Relaxed structures: P63/mmc Ti2AlC(0001) on P4/nmm NdOBr(001)

12 cells of Ti2AlC(0001) on 6 of NdOBr(001), with [11-20] along [120]; the film is strained by +4.3% and −2.6% in the plane and −0.3% along its normal. The learned potential PET-MAD placed the film on the substrate, for up to three pairs of terminations. DFT then relaxed up to 6 Å on each side of the interface, with the rest of the substrate held and the rest of the film rigid, and the same atoms of each slab alone.

The interface (24 Al, 36 Br, 24 C, 36 Nd, 36 O and 48 Ti atoms), relaxed in r2SCAN+rVV10:
204
Lattice="4.0469 8.0938 0 -8.0938 8.0938 0 0 0 48" pbc="T T F"
Br -2.025 4.049 6.881
Br 2.022 4.049 6.881
Br -6.072 8.096 6.881
Br -2.025 8.096 6.881
Br 2.022 8.096 6.881
Br -2.025 12.143 6.881
Nd 0.001 2.024 8.509
Nd -4.046 6.071 8.509
Nd 0.001 6.071 8.509
Nd -4.046 10.118 8.509
Nd 0.001 10.118 8.509
Nd -4.046 14.165 8.509
O -2.019 2.025 9.745
O -4.043 4.048 9.747
O 0.004 4.048 9.747
O -6.066 6.071 9.745
O -2.019 6.071 9.745
O 2.028 6.071 9.745
O -8.09 8.095 9.747
O -4.043 8.095 9.747
O 0.004 8.095 9.747
O -6.066 10.118 9.745
O -2.019 10.118 9.745
O -4.043 12.142 9.747
Nd -2.022 4.049 10.987
Nd 2.025 4.049 10.987
Nd -6.069 8.096 10.987
Nd -2.022 8.096 10.987
Nd 2.025 8.096 10.987
Nd -2.022 12.143 10.987
Br 0 2.023 12.521
Br -4.047 6.07 12.521
Br 0 6.07 12.521
Br -4.047 10.117 12.521
Br 0 10.117 12.521
Br -4.047 14.164 12.521
Br -2.023 4.047 14.633
Br 2.023 4.047 14.633
Br -6.07 8.094 14.633
Br -2.023 8.094 14.633
Br 2.023 8.094 14.633
Br -2.023 12.141 14.633
Nd 0 2.023 16.147
Nd -4.047 6.07 16.147
Nd 0 6.07 16.147
Nd -4.047 10.117 16.147
Nd 0 10.117 16.147
Nd -4.047 14.164 16.147
O 0 0 17.327
O -2.023 2.023 17.327
O -4.047 4.047 17.327
O 0 4.047 17.327
O -6.07 6.07 17.327
O -2.023 6.07 17.327
O 2.023 6.07 17.327
O -4.047 8.094 17.327
O 0 8.094 17.327
O -6.07 10.117 17.327
O -2.023 10.117 17.327
O -4.047 12.141 17.327
Nd -2.023 4.047 18.507
Nd 2.023 4.047 18.507
Nd -6.07 8.094 18.507
Nd -2.023 8.094 18.507
Nd 2.023 8.094 18.507
Nd -2.023 12.141 18.507
Br 0 2.023 20.022
Br -4.047 6.07 20.022
Br 0 6.07 20.022
Br -4.047 10.117 20.022
Br 0 10.117 20.022
Br -4.047 14.164 20.022
Br -2.023 4.047 22.133
Br 2.023 4.047 22.133
Br -6.07 8.094 22.133
Br -2.023 8.094 22.133
Br 2.023 8.094 22.133
Br -2.023 12.141 22.133
Nd -0.01 1.985 23.646
Nd 0.021 6.091 23.628
Nd -4.028 10.106 23.65
Nd -4.066 14.161 23.642
Nd -4.035 6.081 23.653
Nd 0.001 10.135 23.691
O 0.015 4.034 24.768
O -4.043 4.066 24.818
O -1.972 6.095 24.798
O 2.012 6.065 24.832
O -4.029 8.105 24.82
O -6.067 10.073 24.791
O -4.054 12.13 24.829
O -2.05 14.163 24.828
O 0.016 8.117 24.911
O 4.034 8.066 24.872
O -2.011 10.144 24.919
O 2.017 10.111 24.879
Nd -1.973 4.077 25.968
Nd -6.066 8.058 26.023
Nd -2.002 8.105 26.035
Nd -6.087 12.084 25.951
Nd -2.049 12.199 26.029
Nd 2.024 8.077 26.064
Br -3.869 6.117 27.284
Br 0.102 2.035 27.471
Br 0.132 5.859 27.588
Br -4.241 10.012 27.583
Br -4.387 13.935 27.607
Br 0.026 10.818 27.793
Ti -0.892 1.08 29.732
Ti 0.45 3.796 29.672
Ti -1.251 6.532 29.737
Ti 1.831 6.549 29.681
Ti 0.134 9.138 29.736
Ti -5.923 9.183 29.721
Ti -4.54 11.879 29.681
Ti -2.565 3.776 29.791
Ti -4.327 6.523 29.766
Ti -2.864 9.185 29.754
Ti -1.55 11.892 29.787
Ti -3.148 14.6 29.755
C 1.952 4.71 30.743
C 0.604 2.008 30.8
C -4.128 4.706 30.829
C -1.084 4.706 30.817
C -2.797 7.408 30.838
C 0.254 7.372 30.82
C 3.313 7.399 30.804
C -4.457 10.103 30.83
C -1.416 10.086 30.843
C 1.611 10.078 30.828
C -3.114 12.805 30.843
C -5.808 7.435 30.906
Ti -6.024 11.02 31.943
Ti -0.958 2.908 31.979
Ti -2.651 5.612 31.991
Ti 0.389 5.596 31.954
Ti -7.386 8.316 31.995
Ti -4.334 8.32 32.011
Ti -1.3 8.293 32.007
Ti 1.724 8.288 31.988
Ti -2.997 11.01 31.995
Ti 0.052 10.986 32.004
Ti -4.688 13.701 31.956
Ti -1.647 13.702 32.026
Al -0.803 1.136 34.239
Al -2.489 3.833 34.239
Al 0.546 3.833 34.239
Al -4.175 6.531 34.239
Al -1.14 6.531 34.239
Al 1.895 6.531 34.239
Al -5.861 9.229 34.239
Al -2.826 9.229 34.239
Al 0.209 9.229 34.239
Al -4.512 11.927 34.239
Al -1.477 11.927 34.239
Al -3.163 14.625 34.239
Ti -0.932 2.924 36.485
Ti -2.618 5.621 36.485
Ti 0.417 5.621 36.485
Ti -7.34 8.319 36.485
Ti -4.304 8.319 36.485
Ti -1.269 8.319 36.485
Ti 1.766 8.319 36.485
Ti -5.991 11.017 36.485
Ti -2.955 11.017 36.485
Ti 0.08 11.017 36.485
Ti -4.642 13.715 36.485
Ti -1.607 13.715 36.485
C 0.635 2.02 37.627
C -4.086 4.718 37.627
C -1.051 4.718 37.627
C 1.984 4.718 37.627
C -5.772 7.416 37.627
C -2.737 7.416 37.627
C 0.298 7.416 37.627
C 3.333 7.416 37.627
C -4.423 10.114 37.627
C -1.388 10.114 37.627
C 1.647 10.114 37.627
C -3.074 12.812 37.627
Ti -0.834 1.117 38.778
Ti -2.52 3.815 38.778
Ti 0.515 3.815 38.778
Ti -4.206 6.513 38.778
Ti -1.171 6.513 38.778
Ti 1.864 6.513 38.778
Ti -5.893 9.211 38.778
Ti -2.857 9.211 38.778
Ti 0.178 9.211 38.778
Ti -4.543 11.909 38.778
Ti -1.508 11.909 38.778
Ti -3.194 14.607 38.778
Al -0.974 2.903 41.007
Al -2.66 5.601 41.007
Al 0.375 5.601 41.007
Al -7.382 8.299 41.007
Al -4.347 8.299 41.007
Al -1.312 8.299 41.007
Al 1.724 8.299 41.007
Al -6.033 10.997 41.007
Al -2.998 10.997 41.007
Al 0.037 10.997 41.007
Al -4.684 13.695 41.007
Al -1.649 13.695 41.007

The strained slab of P63/mmc Ti2AlC(0001) alone (24 Al, 24 C and 48 Ti atoms), relaxed in r2SCAN+rVV10:
96
Lattice="4.0469 8.0938 0 -8.0938 8.0938 0 0 0 25.6" pbc="T T F"
Ti -0.891 1.096 7.155
Ti -2.577 3.794 7.155
Ti 0.458 3.794 7.155
Ti -4.264 6.492 7.155
Ti -1.228 6.492 7.155
Ti 1.807 6.492 7.155
Ti -5.95 9.19 7.155
Ti -2.915 9.19 7.156
Ti 0.12 9.19 7.155
Ti -4.601 11.888 7.155
Ti -1.566 11.888 7.155
Ti -3.252 14.586 7.155
C 0.58 2.002 8.259
C -4.141 4.7 8.259
C -1.106 4.7 8.259
C 1.929 4.7 8.259
C -5.828 7.398 8.259
C -2.792 7.398 8.259
C 0.243 7.398 8.259
C 3.278 7.398 8.259
C -4.479 10.096 8.259
C -1.444 10.096 8.259
C 1.592 10.096 8.259
C -3.13 12.794 8.259
Ti -0.986 2.905 9.428
Ti -2.672 5.603 9.428
Ti 0.363 5.603 9.428
Ti -7.393 8.301 9.428
Ti -4.358 8.301 9.428
Ti -1.323 8.301 9.428
Ti 1.712 8.301 9.428
Ti -6.044 10.999 9.428
Ti -3.009 10.999 9.428
Ti 0.026 10.999 9.428
Ti -4.695 13.697 9.428
Ti -1.66 13.697 9.428
Al -0.823 1.135 11.681
Al -2.51 3.833 11.681
Al 0.526 3.833 11.681
Al -4.196 6.53 11.681
Al -1.161 6.53 11.681
Al 1.875 6.53 11.681
Al -5.882 9.228 11.681
Al -2.847 9.228 11.681
Al 0.188 9.228 11.681
Al -4.533 11.926 11.681
Al -1.498 11.926 11.681
Al -3.184 14.624 11.681
Ti -0.953 2.923 13.928
Ti -2.639 5.62 13.928
Ti 0.396 5.62 13.928
Ti -7.36 8.318 13.928
Ti -4.325 8.318 13.928
Ti -1.29 8.318 13.928
Ti 1.745 8.318 13.928
Ti -6.011 11.016 13.928
Ti -2.976 11.016 13.928
Ti 0.059 11.016 13.928
Ti -4.662 13.714 13.928
Ti -1.627 13.714 13.928
C 0.615 2.019 15.069
C -4.107 4.717 15.069
C -1.072 4.717 15.069
C 1.964 4.717 15.069
C -5.793 7.415 15.069
C -2.758 7.415 15.069
C 0.277 7.415 15.069
C 3.312 7.415 15.069
C -4.444 10.113 15.069
C -1.409 10.113 15.069
C 1.626 10.113 15.069
C -3.095 12.811 15.069
Ti -0.854 1.116 16.221
Ti -2.541 3.814 16.221
Ti 0.494 3.814 16.221
Ti -4.227 6.512 16.221
Ti -1.192 6.512 16.221
Ti 1.843 6.512 16.221
Ti -5.913 9.21 16.221
Ti -2.878 9.21 16.221
Ti 0.157 9.21 16.221
Ti -4.564 11.908 16.221
Ti -1.529 11.908 16.221
Ti -3.215 14.606 16.221
Al -0.995 2.902 18.449
Al -2.681 5.6 18.449
Al 0.354 5.6 18.449
Al -7.402 8.298 18.449
Al -4.367 8.298 18.449
Al -1.332 8.298 18.449
Al 1.703 8.298 18.449
Al -6.053 10.996 18.449
Al -3.018 10.996 18.449
Al 0.017 10.996 18.449
Al -4.705 13.694 18.449
Al -1.669 13.694 18.449

The interface (24 Al, 36 Br, 24 C, 36 Nd, 36 O and 48 Ti atoms), relaxed in r2SCAN+rVV10:
204
Lattice="4.0469 8.0938 0 -8.0938 8.0938 0 0 0 48" pbc="T T F"
Br -2.025 4.049 6.539
Br 2.022 4.049 6.539
Br -6.072 8.096 6.539
Br -2.025 8.096 6.539
Br 2.022 8.096 6.539
Br -2.025 12.143 6.539
Nd 0.001 2.024 8.167
Nd -4.046 6.071 8.167
Nd 0.001 6.071 8.167
Nd -4.046 10.118 8.167
Nd 0.001 10.118 8.167
Nd -4.046 14.165 8.167
O -2.019 2.025 9.402
O -4.043 4.048 9.405
O 0.004 4.048 9.405
O -6.066 6.071 9.402
O -2.019 6.071 9.402
O 2.028 6.071 9.402
O -8.09 8.095 9.405
O -4.043 8.095 9.405
O 0.004 8.095 9.405
O -6.066 10.118 9.402
O -2.019 10.118 9.402
O -4.043 12.142 9.405
Nd -2.022 4.049 10.645
Nd 2.025 4.049 10.645
Nd -6.069 8.096 10.645
Nd -2.022 8.096 10.645
Nd 2.025 8.096 10.645
Nd -2.022 12.143 10.645
Br 0 2.023 12.179
Br -4.047 6.07 12.179
Br 0 6.07 12.179
Br -4.047 10.117 12.179
Br 0 10.117 12.179
Br -4.047 14.164 12.179
Br -2.023 4.047 14.291
Br 2.023 4.047 14.291
Br -6.07 8.094 14.291
Br -2.023 8.094 14.291
Br 2.023 8.094 14.291
Br -2.023 12.141 14.291
Nd 0 2.023 15.805
Nd -4.047 6.07 15.805
Nd 0 6.07 15.805
Nd -4.047 10.117 15.805
Nd 0 10.117 15.805
Nd -4.047 14.164 15.805
O 0 0 16.985
O -2.023 2.023 16.985
O -4.047 4.047 16.985
O 0 4.047 16.985
O -6.07 6.07 16.985
O -2.023 6.07 16.985
O 2.023 6.07 16.985
O -4.047 8.094 16.985
O 0 8.094 16.985
O -6.07 10.117 16.985
O -2.023 10.117 16.985
O -4.047 12.141 16.985
Nd -2.023 4.047 18.165
Nd 2.023 4.047 18.165
Nd -6.07 8.094 18.165
Nd -2.023 8.094 18.165
Nd 2.023 8.094 18.165
Nd -2.023 12.141 18.165
Br 0 2.023 19.68
Br -4.047 6.07 19.68
Br 0 6.07 19.68
Br -4.047 10.117 19.68
Br 0 10.117 19.68
Br -4.047 14.164 19.68
Br -2.023 4.047 21.791
Br 2.023 4.047 21.791
Br -6.07 8.094 21.791
Br -2.023 8.094 21.791
Br 2.023 8.094 21.791
Br -2.023 12.141 21.791
Nd 0 2.023 23.274
Nd -4.046 6.069 23.274
Nd 0 6.07 23.275
Nd -4.047 10.118 23.273
Nd 0 10.118 23.273
Nd -4.047 14.163 23.271
O -2.024 2.025 24.447
O -0.001 4.046 24.448
O -2.024 6.068 24.448
O 2.025 6.068 24.444
O -4.047 8.094 24.44
O 0 8.095 24.441
O 4.046 8.093 24.443
O -6.07 10.119 24.446
O -2.023 10.119 24.445
O -2.024 14.162 24.442
O -4.046 4.046 24.452
O -4.048 12.141 24.451
Nd -2.022 4.046 25.621
Nd 2.022 4.047 25.619
Nd -6.07 8.093 25.615
Nd -2.024 8.095 25.615
Nd 2.023 8.093 25.616
Nd -2.024 12.142 25.619
Br -0.004 2.018 27.169
Br -4.063 6.083 27.162
Br 0.009 6.082 27.153
Br -4.042 10.101 27.169
Br -0.002 10.101 27.175
Br -4.04 14.174 27.173
Al -3.166 4.061 30.584
Al -0.188 4.077 30.589
Al -4.909 6.734 30.596
Al -1.841 6.704 30.602
Al 1.219 6.719 30.594
Al 2.547 9.35 30.599
Al -6.523 9.36 30.595
Al -3.498 9.414 30.589
Al -0.508 9.413 30.593
Al -5.257 12.138 30.59
Al -2.167 12.116 30.587
Al -3.868 14.837 30.587
Ti 0.037 0.408 32.795
Ti -1.652 3.1 32.782
Ti 1.378 3.102 32.78
Ti -3.341 5.809 32.786
Ti -0.301 5.81 32.788
Ti 2.734 5.806 32.79
Ti -5.017 8.501 32.798
Ti -1.987 8.499 32.799
Ti 1.043 8.5 32.795
Ti -3.679 11.202 32.777
Ti -0.639 11.201 32.781
Ti -2.329 13.898 32.787
C -0.083 2.202 33.946
C -4.805 4.9 33.945
C -1.768 4.899 33.945
C 1.268 4.898 33.946
C -5.142 10.298 33.945
C -2.106 10.299 33.945
C 0.93 10.296 33.946
C -3.792 12.992 33.945
C -6.486 7.598 33.956
C -3.452 7.598 33.957
C -0.419 7.598 33.957
C 2.616 7.599 33.956
Ti -3.239 3.995 35.073
Ti -0.204 3.994 35.073
Ti -4.925 6.69 35.079
Ti -1.89 6.69 35.08
Ti 1.146 6.691 35.079
Ti -6.611 9.392 35.078
Ti -3.576 9.395 35.078
Ti -0.541 9.394 35.078
Ti 2.494 9.392 35.078
Ti -5.263 12.088 35.074
Ti -2.228 12.088 35.073
Ti -3.912 14.785 35.078
Al -0.027 0.377 37.356
Al -1.713 3.075 37.356
Al 1.322 3.075 37.356
Al -3.399 5.773 37.356
Al -0.364 5.773 37.356
Al 2.671 5.773 37.356
Al -5.085 8.471 37.356
Al -2.05 8.471 37.356
Al 0.985 8.471 37.356
Al -3.736 11.169 37.356
Al -0.701 11.169 37.356
Al -2.387 13.867 37.356
Ti -3.263 3.984 39.61
Ti -0.228 3.984 39.61
Ti -4.949 6.682 39.61
Ti -1.914 6.682 39.61
Ti 1.121 6.682 39.61
Ti -6.635 9.38 39.61
Ti -3.6 9.38 39.61
Ti -0.565 9.38 39.61
Ti 2.47 9.38 39.61
Ti -5.287 12.078 39.61
Ti -2.251 12.078 39.61
Ti -3.938 14.776 39.61
C -0.107 2.19 40.755
C -4.828 4.888 40.755
C -1.793 4.888 40.755
C 1.242 4.888 40.755
C -6.514 7.586 40.755
C -3.479 7.586 40.755
C -0.444 7.586 40.755
C 2.591 7.586 40.755
C -5.165 10.284 40.755
C -2.13 10.284 40.755
C 0.905 10.284 40.755
C -3.816 12.982 40.755
Ti 0.011 0.394 41.89
Ti -1.675 3.092 41.89
Ti 1.36 3.092 41.89
Ti -3.361 5.79 41.89
Ti -0.326 5.79 41.89
Ti 2.709 5.79 41.89
Ti -5.047 8.488 41.89
Ti -2.012 8.488 41.89
Ti 1.023 8.488 41.89
Ti -3.698 11.186 41.89
Ti -0.663 11.186 41.89
Ti -2.35 13.883 41.89

The strained slab of P63/mmc Ti2AlC(0001) alone (24 Al, 24 C and 48 Ti atoms), relaxed in r2SCAN+rVV10:
96
Lattice="4.0469 8.0938 0 -8.0938 8.0938 0 0 0 25.6" pbc="T T F"
Al -3.182 4.028 7.141
Al -0.147 4.029 7.141
Al -4.868 6.726 7.142
Al -1.833 6.725 7.141
Al 1.202 6.727 7.141
Al -6.554 9.423 7.141
Al -3.52 9.425 7.142
Al -0.484 9.423 7.141
Al 2.551 9.425 7.142
Al -5.205 12.121 7.141
Al -2.171 12.122 7.142
Al -3.856 14.819 7.141
Ti 0.047 0.416 9.356
Ti -1.639 3.114 9.356
Ti 1.396 3.114 9.356
Ti -3.325 5.812 9.356
Ti -0.29 5.812 9.356
Ti 2.745 5.812 9.356
Ti -5.012 8.51 9.356
Ti -1.976 8.51 9.356
Ti 1.059 8.51 9.356
Ti -3.663 11.208 9.356
Ti -0.628 11.208 9.356
Ti -2.314 13.906 9.356
C -0.069 2.211 10.515
C -4.79 4.908 10.515
C -1.755 4.909 10.515
C 1.28 4.908 10.515
C -6.476 7.606 10.515
C -3.441 7.606 10.515
C -0.406 7.606 10.515
C 2.629 7.606 10.515
C -5.127 10.304 10.515
C -2.092 10.304 10.515
C 0.943 10.304 10.515
C -3.778 13.002 10.515
Ti -3.225 4.003 11.641
Ti -0.19 4.003 11.641
Ti -4.911 6.701 11.641
Ti -1.876 6.701 11.641
Ti 1.159 6.701 11.641
Ti -6.598 9.399 11.641
Ti -3.562 9.399 11.641
Ti -0.527 9.399 11.641
Ti 2.508 9.399 11.641
Ti -5.248 12.097 11.641
Ti -2.213 12.097 11.641
Ti -3.899 14.795 11.641
Al -0.003 0.39 13.916
Al -1.69 3.088 13.916
Al 1.346 3.088 13.916
Al -3.376 5.786 13.916
Al -0.34 5.786 13.916
Al 2.695 5.786 13.916
Al -5.062 8.484 13.916
Al -2.027 8.484 13.916
Al 1.008 8.484 13.916
Al -3.713 11.182 13.916
Al -0.678 11.182 13.916
Al -2.364 13.88 13.916
Ti -3.24 3.998 16.17
Ti -0.205 3.998 16.17
Ti -4.926 6.695 16.17
Ti -1.891 6.695 16.17
Ti 1.144 6.695 16.17
Ti -6.612 9.393 16.17
Ti -3.577 9.393 16.17
Ti -0.542 9.393 16.17
Ti 2.493 9.393 16.17
Ti -5.263 12.091 16.17
Ti -2.228 12.091 16.17
Ti -3.914 14.789 16.17
C -0.084 2.204 17.315
C -4.805 4.902 17.315
C -1.77 4.902 17.315
C 1.265 4.902 17.315
C -6.491 7.6 17.315
C -3.456 7.6 17.315
C -0.421 7.6 17.315
C 2.614 7.6 17.315
C -5.142 10.298 17.315
C -2.107 10.298 17.315
C 0.928 10.298 17.315
C -3.793 12.995 17.315
Ti 0.034 0.407 18.45
Ti -1.652 3.105 18.45
Ti 1.383 3.105 18.45
Ti -3.338 5.803 18.45
Ti -0.303 5.803 18.45
Ti 2.732 5.803 18.45
Ti -5.024 8.501 18.45
Ti -1.989 8.501 18.45
Ti 1.046 8.501 18.45
Ti -3.675 11.199 18.45
Ti -0.64 11.199 18.45
Ti -2.326 13.897 18.45
